Relaxed point defects in Y3InN (Pm-3m)

Each is one defect in a periodic cell, named by the atoms that it adds and removes. Nearby atoms may have rearranged, and its site needn't be the most stable one. Unless it was free, the lattice is the bulk crystal's, which may come from another functional.

One interstitial Be atom (BeIn16N16Y48), relaxed in r2SCAN with the lattice free:
81
Lattice="-9.6543 0 -9.6143 0 9.6543 -9.6143 0 -9.6543 -9.6143" pbc="T T T"
Be -9.653 -0.001 -26.435
In -9.653 -4.852 -24.007
Y -7.25 -2.404 -24.042
In -9.653 -0.001 -23.986
In -4.802 -0.001 -24.007
Y -7.25 2.402 -24.042
In -9.653 4.85 -24.007
Y -9.653 -7.221 -21.621
Y -9.653 -2.435 -21.635
N -7.238 -2.416 -21.636
Y -7.219 -0.001 -21.635
Y -2.433 -0.001 -21.621
Y -9.653 2.433 -21.635
N -7.238 2.414 -21.636
Y -4.826 2.413 -21.628
Y -7.239 4.826 -21.628
Y -9.653 7.219 -21.621
Y -7.25 -7.252 -19.213
In -9.653 -4.805 -19.248
Y -7.248 -2.406 -19.234
Y -2.401 -2.404 -19.213
In -9.653 -0.001 -19.231
In -4.849 -0.001 -19.248
Y -7.248 2.404 -19.234
Y -2.401 2.402 -19.213
In -9.653 4.803 -19.248
Y -7.25 7.251 -19.213
N -7.172 -7.175 -16.821
Y -9.653 -7.079 -16.821
Y -7.232 -4.814 -16.821
N -2.479 -2.482 -16.821
Y -9.653 -2.429 -16.821
N -7.25 -2.404 -16.821
Y -4.839 -2.422 -16.821
Y -7.225 -0.001 -16.821
Y -2.575 -0.001 -16.821
Y -9.653 2.428 -16.821
N -7.25 2.402 -16.821
Y -4.839 2.42 -16.821
N -2.479 2.48 -16.821
Y -7.232 4.813 -16.821
Y -9.653 7.077 -16.821
N -7.172 7.173 -16.821
In -4.826 -4.828 -14.405
Y -7.248 -2.406 -14.408
Y -2.401 -2.404 -14.428
In -9.653 -0.001 -14.411
In -4.849 -0.001 -14.393
Y -7.248 2.404 -14.408
Y -2.401 2.402 -14.428
In -4.826 4.826 -14.405
N -2.413 -7.24 -12.005
Y -2.413 -4.828 -12.013
N -7.238 -2.416 -12.005
Y -4.826 -2.415 -12.013
N -2.413 -2.416 -12.022
Y -7.219 -0.001 -12.006
Y -2.433 -0.001 -12.021
N -7.238 2.414 -12.005
Y -4.826 2.413 -12.013
N -2.413 2.414 -12.022
Y -7.239 4.826 -12.013
Y -2.413 4.826 -12.013
Y -4.826 7.239 -12.013
N -2.413 7.239 -12.005
In -9.653 -0.001 -9.656
In -4.826 -4.828 -9.621
Y -2.403 -2.406 -9.619
In -4.802 -0.001 -9.634
Y -2.403 2.404 -9.619
In -4.826 4.826 -9.621
Y -2.42 -4.814 -7.206
Y -4.812 -2.422 -7.206
N -2.402 -2.404 -7.206
Y -7.077 -0.001 -7.206
Y -2.427 -0.001 -7.206
Y -4.812 2.42 -7.206
N -2.402 2.402 -7.206
Y -2.42 4.813 -7.206
Y -2.403 -2.405 -4.793
Y -2.403 2.404 -4.793
